Relaxed crystal structures

Li2Fe2WO8 (P1), relaxed in r2SCAN+U:
{"group": "P1", "cell": {"a": 4.912, "b": 5.389, "c": 5.679, "alpha": 71.88, "beta": 89.6, "gamma": 63.96}, "sites": [["Li", "1a", 0.4559, 0.0717, 0.2549], ["Li", "1a", 0.5415, 0.8917, 0.7588], ["Fe", "1a", -0.0122, -0.0037, 0.0135], ["W", "1a", 0.2262, 0.5161, 0.6497], ["Fe", "1a", 0.7637, 0.4743, 0.344], ["O", "1a", 0.1651, 0.277, 0.442], ["O", "1a", 0.8033, 0.7107, 0.5369], ["O", "1a", 0.2201, 0.2247, 0.9195], ["O", "1a", 0.7771, 0.7554, 0.08], ["O", "1a", 0.2365, 0.7556, 0.8036], ["O", "1a", 0.7336, 0.2551, 0.1882], ["O", "1a", 0.319, 0.7196, 0.3211], ["O", "1a", 0.6648, 0.2585, 0.6693]]}
